Relaxed structures from a DFT study of a regular Zn-O bond near the interface of amorphous HfO2 on amorphous In3GaZn2O8

They can include metastable forms and reference structures, such as a clean host or a free molecule. Learned potentials proposed many of the starting structures, and made any amorphous part.

A reaction's end (Ga10H2Hf40In30O160Zn20), relaxed in r2SCAN:
262
Lattice="11 0 0 0 11 0 0 0 26.6804" pbc="T T T"
O 7.887 0.888 0.007
In 1.727 9.249 0.254
O 4.341 5.716 0.363
O 5.022 0.034 0.526
O 3.468 8.257 0.745
Ga 0.898 4.094 0.76
In 9.573 1.915 0.907
O 10.53 5.391 0.926
Zn 5.075 1.911 1.061
O 0.42 7.777 1.112
O 6.996 5.343 1.487
Zn 6.914 7.436 1.482
O 7.422 9.632 1.51
O 8.871 7.351 1.581
In 9.62 9.42 1.788
O 0.59 2.638 1.938
O 0.702 10.213 1.889
In 1.865 0.969 1.991
O 1.959 5.069 2.009
In 4.845 9.526 1.967
In 3.663 6.513 2.139
Zn 7.223 0.43 2.247
O 3.572 2.178 2.399
In 8.896 5.282 2.355
Ga 0.735 6.466 2.413
O 9.239 0.447 2.456
O 6.425 2.296 2.496
Zn 5.933 4.138 2.502
O 9.134 3.215 2.755
O 5.372 7.635 2.79
O 3.116 10.434 2.94
Zn 3.033 3.799 3.312
O 2.11 7.358 3.307
O 4.598 5.031 3.505
O 5.784 10.736 3.528
O 10.512 5.941 3.679
In 1.53 9.267 3.71
Zn 4.245 0.886 3.818
O 10.258 9.107 3.885
Zn 7.746 2.44 3.962
In 10.996 3.386 3.98
O 0.699 1.271 4.254
O 7.895 5.639 4.254
In 9.939 0.146 4.502
In 5.768 6.598 4.685
In 9.239 7.394 4.679
O 1.856 3.941 4.803
O 8.002 0.704 4.941
O 7.282 8.114 4.878
In 6.632 9.964 5.311
O 3.496 1.364 5.477
O 9.791 3.654 5.637
O 7.045 3.108 5.674
O 3.834 6.926 5.686
O 1.843 9.317 5.766
Ga 8.088 4.658 5.86
In 1.536 1.174 6.226
In 2.608 5.274 6.22
O 4.738 9.725 6.322
O 6.315 5.52 6.377
O 10.651 0.058 6.513
Ga 3.349 8.484 6.529
O 9.896 7.951 6.561
Ga 4.254 0.43 6.89
Zn 5.494 3.604 6.874
In 7.625 1.441 6.96
Zn 0.311 9.191 6.978
O 7.45 10.367 7.202
O 5.561 1.587 7.413
O 8.823 5.321 7.449
O 3.819 4.246 7.507
O 1.009 5.545 7.47
In 10.577 3.988 7.666
O 2.729 0.317 7.89
O 0.851 2.268 7.922
Ga 9.142 7.061 7.944
O 9.074 2.338 8.086
Zn 6.355 6.074 8.183
O 2.843 8.104 8.269
In 10.312 0.589 8.562
O 6.33 4.09 8.808
O 7.533 7.565 8.753
O 0.496 9.771 8.861
Zn 1.466 6.733 8.971
In 7.023 9.687 9.094
O 10.412 7.03 9.288
Zn 5.411 1.319 9.422
Zn 2.13 1.95 9.354
In 2.638 9.813 9.514
In 4.306 4.469 9.562
O 4.965 10.386 9.593
O 7.281 1.202 9.703
O 9.052 10.034 9.73
In 8.013 3.364 9.755
O 10.044 4.25 9.8
O 5.267 6.439 9.827
O 3.982 2.45 9.89
O 2.641 5.653 10.238
Ga 10.511 8.805 10.257
O 10.43 1.207 10.52
O 2.309 0.464 10.737
O 1.335 8.021 10.712
Ga 9.801 5.915 10.783
In 7.007 7.072 11.006
In 3.749 7.208 11.097
O 1.649 2.969 11.194
O 8.003 5.267 11.169
O 6.645 9.103 11.171
In 8.527 0.568 11.252
O 9.165 7.668 11.336
In 10.601 3.039 11.591
O 3.54 9.165 11.6
Ga 5.146 10.136 11.565
O 8.49 2.697 11.768
Zn 0.763 0.393 11.852
In 3.556 1.926 11.936
O 4.051 4.082 12.094
In 2.026 4.797 12.115
O 10.806 9.699 12.08
O 5.43 0.896 12.233
O 10.866 5.248 12.186
O 5.384 6.772 12.539
In 1.343 8.352 12.793
Zn 8.053 4.221 12.904
In 9.131 8.803 13.106
O 8.076 10.71 13.051
O 10.808 1.516 13.156
O 2.578 6.595 13.205
Ga 4.983 5.11 13.263
O 2.597 0.999 13.572
O 5.203 9.858 13.676
O 6.397 4.101 13.795
O 10.708 7.513 13.887
O 1.221 3.934 13.968
Zn 5.864 8.051 13.984
O 7.718 7.706 14.069
Hf 6.358 0.423 14.223
Zn 3.376 10.373 14.338
O 9.194 4.609 14.419
Hf 10.974 5.598 14.391
Zn 9.76 0.727 14.671
Hf 1.169 2.036 14.697
O 2.235 8.774 14.688
O 4.316 5.298 15.004
O 5.198 1.933 15.088
O 8.071 0.43 15.412
Hf 3.136 6.988 15.351
O 0.466 10.95 15.38
Zn 8.288 6.715 15.562
O 10.413 2.432 15.671
O 4.894 7.976 15.672
Hf 5.819 3.894 15.768
O 1.484 5.922 15.853
O 2.447 2.387 16.234
O 5.84 10.762 16.177
O 9.995 5.958 16.274
O 3.1 10.732 16.29
O 7.482 2.801 16.386
Hf 9.244 3.877 16.442
O 6.964 5.442 16.38
Hf 1.35 9.744 16.66
Hf 4.338 1.21 16.846
O 7.64 7.938 17.05
Hf 5.813 8.937 17.202
Hf 7.792 0.918 17.335
O 4.658 3.398 17.338
O 2.517 7.835 17.304
O 10.8 8.292 17.375
O 0.127 4.109 17.607
Hf 0.64 6.421 17.678
O 9.486 10.682 17.671
Hf 2.009 3.314 17.924
O 8.615 4.64 18.242
O 5.944 1.271 18.317
O 9.232 2.068 18.284
Hf 7.072 6.024 18.347
Hf 9.041 8.806 18.338
O 5.299 7.39 18.424
O 4.484 9.902 18.527
O 7.225 10.022 18.514
O 1.29 10.663 18.472
O 3.36 1.878 18.676
O 2.181 5.184 18.725
O 0.886 2.123 19.128
Hf 10.483 0.553 19.25
O 5.953 4.823 19.322
Hf 3.569 8.144 19.323
Hf 5.241 2.996 19.435
Hf 10.046 3.666 19.452
O 10.666 5.86 19.521
O 8.339 7.185 19.5
O 1.453 7.709 19.724
O 10.012 9.479 20.002
Hf 5.912 10.687 20.043
Hf 2.515 0.643 20.073
O 6.842 2.469 20.492
Hf 1.516 5.775 20.649
O 3.597 6.601 20.649
O 4.53 1.024 20.721
O 2.725 9.673 20.718
O 9.841 1.929 20.751
O 8.737 4.478 20.779
O 5.111 9.045 20.928
O 0.658 0.164 21.009
O 0.515 3.98 21.03
O 4.288 3.684 21.135
Hf 9.285 6.345 21.158
Hf 0.702 9.062 21.194
O 7.377 10.667 21.358
O 2.321 1.909 21.688
O 0.095 6.972 21.895
Hf 7.457 3.5 22.007
Hf 0.366 2.137 22.076
O 8.047 7.64 22.105
Hf 4.397 5.507 22.175
O 6.414 5.296 22.262
O 2.264 5.612 22.546
Hf 4.172 2.126 22.641
Hf 3.909 9.112 22.579
Hf 8.211 9.553 22.677
O 1.963 8.541 22.815
O 10.218 9.425 22.803
O 4.167 0.006 23.113
O 8.85 5.381 23.117
O 6.176 2.184 23.176
O 4.806 7.356 23.282
O 8.799 2.676 23.382
O 4.164 4.068 23.632
O 0.631 0.67 23.734
O 0.415 3.243 23.807
Hf 7.256 6.606 23.797
Hf 1.365 6.854 23.837
H 6.399 4.103 24.035
H 7.106 4.088 24.27
O 7.299 8.636 24.29
O 8.606 10.955 24.269
O 3.237 1.849 24.547
Hf 9.734 4.196 24.599
Hf 10.509 10.268 24.699
Hf 7.484 1.699 24.75
O 6.123 0.145 24.938
O 10.938 5.911 24.916
O 3.726 9.186 24.872
O 5.78 5.854 25.067
O 2.815 6.285 25.064
O 0.585 8.514 25.235
Hf 4.115 0.109 25.256
Hf 1.198 1.899 25.28
O 8.405 6.188 25.524
Hf 3.924 4.309 25.609
Hf 4.476 7.385 25.624
O 8.225 3.384 25.799
Hf 7.283 9.867 26.1
O 10.809 0.606 26.196
O 10.721 3.15 26.21
O 9.292 9.144 26.221
O 5.407 3.12 26.269
O 2.252 3.488 26.317
Zn 6.877 4.737 26.359
Hf 10.035 7.109 26.368
O 2.359 0.315 26.487
O 6.023 8.305 26.598

A reaction's end (Ga10H2Hf40In30O160Zn20), relaxed in r2SCAN:
262
Lattice="11 0 0 0 11 0 0 0 26.6804" pbc="T T T"
O 5.087 3.422 0.172
In 1.755 9.29 0.223
O 4.332 5.892 0.308
O 5.099 0.039 0.519
O 3.506 8.333 0.731
Ga 0.801 4.074 0.757
In 9.582 1.827 0.929
O 10.487 5.377 0.937
O 0.519 7.711 1.065
Zn 4.894 1.757 1.317
O 7.024 5.391 1.442
Zn 6.939 7.47 1.506
O 7.417 9.637 1.508
O 8.907 7.358 1.595
In 9.615 9.399 1.805
O 0.542 2.608 1.911
O 0.685 10.161 1.888
In 1.799 0.936 2.04
O 1.95 5.037 1.974
In 4.851 9.533 1.971
In 3.652 6.554 2.119
Zn 7.204 0.427 2.247
Zn 5.832 4.113 2.194
In 8.876 5.266 2.379
Ga 0.741 6.432 2.41
O 9.227 0.415 2.47
O 6.429 2.278 2.469
O 3.462 2.132 2.56
O 9.114 3.198 2.78
O 5.377 7.643 2.786
O 3.093 10.395 2.957
Zn 3.02 3.849 3.333
O 2.108 7.318 3.326
O 4.619 5.021 3.388
O 5.751 10.736 3.544
O 10.513 5.925 3.679
In 1.509 9.222 3.718
Zn 4.165 0.79 3.933
O 10.254 9.097 3.905
Zn 7.674 2.458 3.961
In 10.97 3.383 3.995
O 0.676 1.261 4.255
O 7.902 5.637 4.273
In 9.912 0.138 4.521
In 5.771 6.551 4.649
In 9.232 7.381 4.689
O 1.826 3.957 4.811
O 7.973 0.697 4.937
O 7.27 8.103 4.862
In 6.617 9.946 5.319
O 3.468 1.365 5.56
O 7.03 3.099 5.695
O 9.779 3.65 5.659
O 3.832 6.907 5.673
O 1.835 9.299 5.77
Ga 8.075 4.647 5.878
In 1.509 1.152 6.248
In 2.588 5.275 6.237
O 4.721 9.724 6.331
O 6.299 5.511 6.373
O 10.635 0.043 6.521
Ga 3.347 8.464 6.527
O 9.886 7.938 6.57
Zn 5.477 3.591 6.887
Ga 4.238 0.411 6.96
In 7.611 1.429 6.962
Zn 0.306 9.173 6.987
O 7.445 10.354 7.205
O 5.554 1.575 7.438
O 3.806 4.243 7.515
O 8.803 5.311 7.469
O 0.99 5.539 7.483
In 10.564 3.978 7.68
O 2.698 0.29 7.928
O 0.833 2.255 7.935
Ga 9.129 7.052 7.953
O 9.059 2.325 8.091
Zn 6.341 6.068 8.182
O 2.831 8.09 8.263
In 10.29 0.578 8.573
O 6.318 4.083 8.813
O 7.52 7.559 8.755
O 0.474 9.761 8.864
Zn 1.457 6.727 8.979
In 7.011 9.681 9.099
O 10.401 7.022 9.295
Zn 2.116 1.928 9.365
Zn 5.412 1.319 9.452
In 2.614 9.786 9.534
In 4.297 4.462 9.57
O 4.96 10.382 9.593
O 7.278 1.199 9.719
O 9.037 10.03 9.739
In 8.003 3.357 9.762
O 10.034 4.238 9.808
O 5.26 6.432 9.834
O 3.969 2.442 9.892
O 2.633 5.65 10.239
Ga 10.494 8.798 10.26
O 10.42 1.202 10.527
O 1.333 8.03 10.703
O 2.303 0.449 10.753
Ga 9.79 5.906 10.786
In 6.999 7.067 11.009
In 3.748 7.196 11.115
O 1.642 2.961 11.198
O 7.994 5.26 11.172
O 6.639 9.099 11.175
In 8.521 0.562 11.266
O 9.155 7.661 11.34
In 10.594 3.034 11.599
O 3.537 9.157 11.604
Ga 5.141 10.13 11.571
O 8.483 2.692 11.78
Zn 0.752 0.387 11.855
In 3.55 1.922 11.938
O 4.053 4.081 12.09
In 2.022 4.791 12.112
O 10.795 9.694 12.076
O 5.427 0.896 12.231
O 10.862 5.245 12.182
O 5.387 6.774 12.547
In 1.345 8.358 12.785
Zn 8.047 4.219 12.91
In 9.127 8.796 13.109
O 8.069 10.7 13.062
O 10.807 1.508 13.161
O 2.578 6.597 13.187
Ga 4.978 5.111 13.264
O 2.607 0.998 13.578
O 5.207 9.859 13.675
O 6.396 4.114 13.807
O 10.713 7.516 13.878
O 1.222 3.931 13.961
Zn 5.867 8.053 13.998
O 7.718 7.697 14.072
Hf 6.356 0.432 14.222
Zn 3.382 10.371 14.338
O 9.203 4.6 14.414
Hf 10.977 5.602 14.38
Zn 9.773 0.717 14.69
Hf 1.175 2.034 14.69
O 2.242 8.78 14.672
O 4.31 5.309 15.001
O 5.203 1.95 15.095
O 8.068 0.472 15.41
Hf 3.137 7.006 15.35
O 0.477 10.943 15.382
Zn 8.289 6.73 15.579
O 10.431 2.429 15.675
O 4.897 7.988 15.687
Hf 5.812 3.921 15.778
O 1.493 5.917 15.833
O 2.463 2.386 16.219
O 5.843 10.769 16.168
O 10.005 5.975 16.254
O 3.113 10.726 16.293
O 7.48 2.838 16.391
Hf 9.262 3.879 16.428
O 6.934 5.483 16.389
Hf 1.364 9.748 16.676
Hf 4.332 1.22 16.837
O 7.646 7.977 17.046
Hf 5.816 8.961 17.21
Hf 7.789 0.953 17.332
O 4.635 3.441 17.349
O 2.495 7.84 17.278
O 10.804 8.309 17.379
O 0.152 4.137 17.584
Hf 0.661 6.443 17.653
O 9.485 10.714 17.663
Hf 2.033 3.34 17.898
O 9.249 2.109 18.247
O 8.642 4.678 18.208
O 5.925 1.297 18.29
Hf 9.046 8.835 18.334
Hf 7.082 6.039 18.354
O 5.321 7.411 18.446
O 4.502 9.927 18.536
O 7.231 10.064 18.532
O 1.29 10.692 18.477
O 3.356 1.898 18.667
O 2.207 5.2 18.72
O 0.893 2.166 19.117
Hf 10.488 0.591 19.23
Hf 5.227 3.013 19.433
Hf 10.069 3.704 19.423
O 5.997 4.821 19.354
Hf 3.632 8.181 19.396
O 10.706 5.895 19.502
O 8.37 7.205 19.475
O 1.518 7.738 19.751
O 10.022 9.502 19.997
Hf 2.499 0.703 20.09
Hf 5.921 10.75 20.052
O 6.848 2.402 20.425
Hf 1.56 5.791 20.639
O 4.513 1.08 20.718
O 9.818 1.975 20.71
O 8.719 4.521 20.717
O 3.657 6.599 20.672
O 2.726 9.746 20.743
O 5.088 9.084 20.924
O 0.634 0.211 21.006
O 0.493 4.019 21.04
Hf 9.323 6.355 21.125
O 4.297 3.726 21.152
Hf 0.721 9.1 21.183
O 7.344 10.659 21.411
O 2.29 1.966 21.705
Hf 7.502 3.434 21.937
O 0.133 6.982 21.887
O 8.02 7.602 22.05
Hf 0.31 2.174 22.087
Hf 4.433 5.521 22.231
O 6.441 5.171 22.38
O 2.291 5.631 22.543
Hf 3.912 9.188 22.61
Hf 4.132 2.188 22.654
Hf 8.241 9.505 22.665
O 1.982 8.575 22.816
O 10.255 9.387 22.777
O 4.178 0.096 23.11
O 6.188 2.276 23.107
O 8.921 5.392 23.07
O 8.869 2.621 23.274
O 4.827 7.422 23.279
O 0.628 0.681 23.722
O 4.105 4.085 23.686
O 0.404 3.253 23.826
Hf 7.319 6.55 23.772
Hf 1.33 6.875 23.792
O 8.67 10.89 24.239
O 7.47 8.534 24.305
Hf 7.432 1.623 24.632
O 3.194 1.875 24.566
Hf 9.668 4.183 24.564
Hf 10.545 10.249 24.676
O 6.208 10.864 24.769
O 10.962 5.891 24.912
O 3.748 9.273 24.873
O 5.779 5.838 24.994
O 2.826 6.338 25.03
O 0.619 8.494 25.214
Hf 4.226 0.211 25.257
Hf 1.182 1.895 25.273
H 5.647 1.908 25.421
O 7.921 3.462 25.466
O 8.468 6.136 25.506
Hf 3.742 4.513 25.6
Hf 4.533 7.479 25.581
Hf 7.37 9.831 26.065
O 10.868 0.554 26.204
H 5.521 2.752 26.167
O 10.547 3.116 26.205
O 2.108 3.592 26.233
O 9.366 9.128 26.247
Zn 6.951 4.926 26.279
Hf 10.096 7.099 26.369
O 2.423 0.361 26.537
O 7.923 0.893 26.6
O 6.098 8.278 26.557

A reaction's end (Ga10H2Hf40In30O160Zn20), relaxed in r2SCAN:
262
Lattice="11 0 0 0 11 0 0 0 26.6804" pbc="T T T"
O 4.337 5.769 0.325
In 1.71 9.251 0.258
O 5.081 0.027 0.508
H 8.144 3.243 0.468
Ga 0.805 4.066 0.739
O 3.469 8.278 0.721
In 9.707 1.723 0.929
O 10.475 5.37 0.919
Zn 5.069 1.876 1.099
O 0.4 7.772 1.12
H 7.955 3.078 1.178
O 7 5.326 1.432
Zn 6.897 7.397 1.426
O 7.419 9.68 1.471
O 8.846 7.34 1.587
In 9.603 9.372 1.802
O 0.563 2.568 1.873
In 4.862 9.516 1.946
O 0.686 10.218 1.897
In 1.901 0.95 1.96
O 1.918 5.038 1.978
In 3.65 6.519 2.109
Zn 7.214 0.408 2.348
O 3.569 2.166 2.429
Zn 5.897 4.127 2.42
In 8.876 5.258 2.385
Ga 0.726 6.451 2.409
O 9.219 0.403 2.486
O 6.429 2.281 2.544
O 5.378 7.622 2.761
O 9.194 3.226 2.934
O 3.121 10.414 2.929
Zn 3.019 3.81 3.293
O 2.109 7.345 3.288
O 4.592 5.031 3.457
O 5.766 10.706 3.554
O 10.503 5.955 3.681
In 1.526 9.254 3.703
Zn 4.228 0.859 3.844
O 10.256 9.104 3.898
Zn 7.744 2.465 4.019
In 10.995 3.41 4.056
O 0.676 1.303 4.284
O 7.885 5.638 4.275
In 9.938 0.143 4.527
In 5.768 6.586 4.666
In 9.232 7.392 4.691
O 1.866 3.966 4.8
O 7.275 8.114 4.868
O 7.993 0.696 4.958
In 6.626 9.952 5.342
O 3.484 1.355 5.494
O 7.056 3.111 5.73
O 9.806 3.718 5.721
O 3.83 6.925 5.671
O 1.837 9.305 5.759
Ga 8.086 4.673 5.903
In 1.527 1.171 6.245
In 2.608 5.283 6.236
O 4.731 9.723 6.337
O 6.298 5.529 6.381
O 10.649 0.048 6.53
Ga 3.346 8.479 6.527
O 9.888 7.946 6.574
Ga 4.244 0.426 6.908
Zn 5.489 3.602 6.894
In 7.62 1.432 6.993
Zn 0.313 9.18 6.986
O 7.453 10.358 7.221
O 5.553 1.578 7.427
O 3.811 4.241 7.518
O 8.779 5.332 7.517
O 1.01 5.556 7.484
In 10.576 4.004 7.711
O 2.717 0.308 7.901
O 0.846 2.271 7.937
Ga 9.129 7.076 7.967
O 9.072 2.331 8.113
Zn 6.361 6.072 8.193
O 2.84 8.104 8.265
In 10.313 0.587 8.576
O 6.321 4.084 8.82
O 7.52 7.58 8.77
O 0.493 9.768 8.866
Zn 1.466 6.742 8.982
In 7.016 9.695 9.115
O 10.409 7.033 9.3
Zn 5.403 1.316 9.437
Zn 2.124 1.948 9.365
In 2.635 9.806 9.523
In 4.303 4.47 9.573
O 4.952 10.382 9.605
O 7.272 1.187 9.71
O 9.052 10.034 9.742
In 8.009 3.367 9.764
O 10.047 4.249 9.822
O 5.266 6.437 9.837
O 3.976 2.45 9.894
O 2.639 5.657 10.242
Ga 10.509 8.807 10.265
O 10.432 1.208 10.531
O 2.311 0.461 10.743
O 1.341 8.028 10.71
Ga 9.798 5.918 10.794
In 7.005 7.075 11.014
In 3.752 7.208 11.11
O 1.648 2.968 11.201
O 8.001 5.267 11.173
O 6.638 9.105 11.184
In 8.529 0.568 11.259
O 9.161 7.669 11.345
In 10.6 3.038 11.606
O 3.535 9.164 11.62
Ga 5.14 10.136 11.578
O 8.485 2.695 11.773
Zn 0.767 0.39 11.856
In 3.556 1.928 11.939
O 4.054 4.085 12.089
In 2.026 4.798 12.115
O 10.808 9.698 12.083
O 5.43 0.9 12.236
O 10.867 5.251 12.191
O 5.388 6.775 12.546
In 1.35 8.358 12.792
Zn 8.049 4.222 12.906
In 9.135 8.803 13.114
O 8.074 10.704 13.053
O 10.811 1.51 13.159
O 2.583 6.598 13.197
Ga 4.983 5.112 13.262
O 2.602 0.994 13.569
O 5.21 9.862 13.682
O 6.395 4.102 13.797
O 10.716 7.516 13.886
O 1.226 3.933 13.965
Zn 5.873 8.055 13.989
O 7.723 7.695 14.065
Hf 6.36 0.432 14.22
Zn 3.382 10.371 14.336
O 9.2 4.601 14.413
Hf 10.978 5.601 14.387
Zn 9.776 0.717 14.681
Hf 1.179 2.035 14.691
O 2.242 8.775 14.684
O 4.312 5.3 14.999
O 5.194 1.938 15.091
Hf 3.141 6.994 15.35
O 8.075 0.448 15.402
O 0.479 10.943 15.379
Zn 8.288 6.712 15.564
O 10.429 2.427 15.664
O 4.899 7.981 15.674
Hf 5.811 3.903 15.769
O 1.492 5.918 15.841
O 2.463 2.38 16.223
O 5.854 10.772 16.179
O 10.001 5.961 16.261
O 3.115 10.725 16.288
O 7.476 2.814 16.375
Hf 9.253 3.866 16.427
O 6.941 5.461 16.377
Hf 1.366 9.739 16.662
Hf 4.338 1.211 16.846
O 7.643 7.954 17.037
Hf 5.816 8.946 17.2
Hf 7.787 0.929 17.322
O 4.647 3.42 17.346
O 2.516 7.832 17.292
O 10.808 8.297 17.369
O 0.146 4.118 17.585
Hf 0.654 6.427 17.663
O 9.482 10.69 17.65
Hf 2.029 3.324 17.906
O 9.248 2.09 18.225
O 8.624 4.654 18.21
O 5.94 1.284 18.312
Hf 7.075 6.028 18.343
Hf 9.045 8.813 18.322
O 5.311 7.395 18.426
O 4.494 9.909 18.523
O 7.229 10.036 18.52
O 1.295 10.671 18.467
O 3.363 1.884 18.673
O 2.196 5.187 18.718
O 0.899 2.139 19.112
Hf 10.491 0.567 19.212
O 5.976 4.828 19.346
Hf 5.235 3.009 19.436
Hf 10.054 3.681 19.419
Hf 3.6 8.149 19.353
O 10.685 5.871 19.498
O 8.353 7.193 19.475
O 1.485 7.713 19.728
O 10.01 9.483 19.991
Hf 5.906 10.712 20.034
Hf 2.502 0.676 20.086
O 6.836 2.449 20.479
Hf 1.534 5.772 20.64
O 4.521 1.048 20.724
O 9.821 1.938 20.674
O 8.722 4.504 20.724
O 3.625 6.59 20.658
O 2.722 9.705 20.723
O 5.096 9.053 20.911
O 0.634 0.182 20.995
O 0.485 3.987 21.031
O 4.278 3.696 21.133
Hf 9.305 6.348 21.125
Hf 0.708 9.069 21.175
O 7.345 10.674 21.378
O 2.292 1.923 21.713
O 0.113 6.97 21.874
Hf 7.498 3.475 21.976
Hf 0.294 2.135 22.068
O 8.018 7.601 22.067
Hf 4.402 5.497 22.215
O 6.418 5.191 22.383
O 2.266 5.625 22.537
Hf 4.146 2.153 22.64
Hf 3.907 9.137 22.577
Hf 8.217 9.511 22.633
O 1.964 8.557 22.812
O 10.236 9.369 22.776
O 4.181 0.038 23.108
O 8.882 5.385 23.067
O 6.199 2.32 23.203
O 8.962 2.58 23.206
O 4.798 7.373 23.261
O 4.057 4.052 23.631
O 0.611 0.664 23.708
O 0.465 3.249 23.796
Hf 7.267 6.584 23.788
Hf 1.35 6.862 23.818
O 7.286 8.643 24.247
O 8.645 10.896 24.197
Hf 9.742 4.193 24.497
Hf 7.556 1.667 24.608
O 3.223 1.843 24.564
Hf 10.525 10.223 24.659
O 3.743 9.205 24.849
O 6.143 0.179 24.897
O 10.931 5.897 24.906
O 5.747 5.817 24.986
O 2.805 6.306 25.047
Hf 1.186 1.893 25.244
O 0.592 8.487 25.231
Hf 4.136 0.12 25.253
O 7.953 3.559 25.285
O 8.39 6.27 25.497
Hf 3.849 4.33 25.601
Hf 4.486 7.396 25.585
Hf 7.299 9.895 26.064
O 10.885 0.532 26.178
O 10.561 3.103 26.163
O 9.298 9.142 26.209
O 2.146 3.523 26.267
Zn 6.762 4.744 26.281
O 5.28 3.204 26.424
Hf 10.022 7.097 26.356
O 2.404 0.307 26.51
O 7.993 0.924 26.545
O 6.039 8.305 26.561
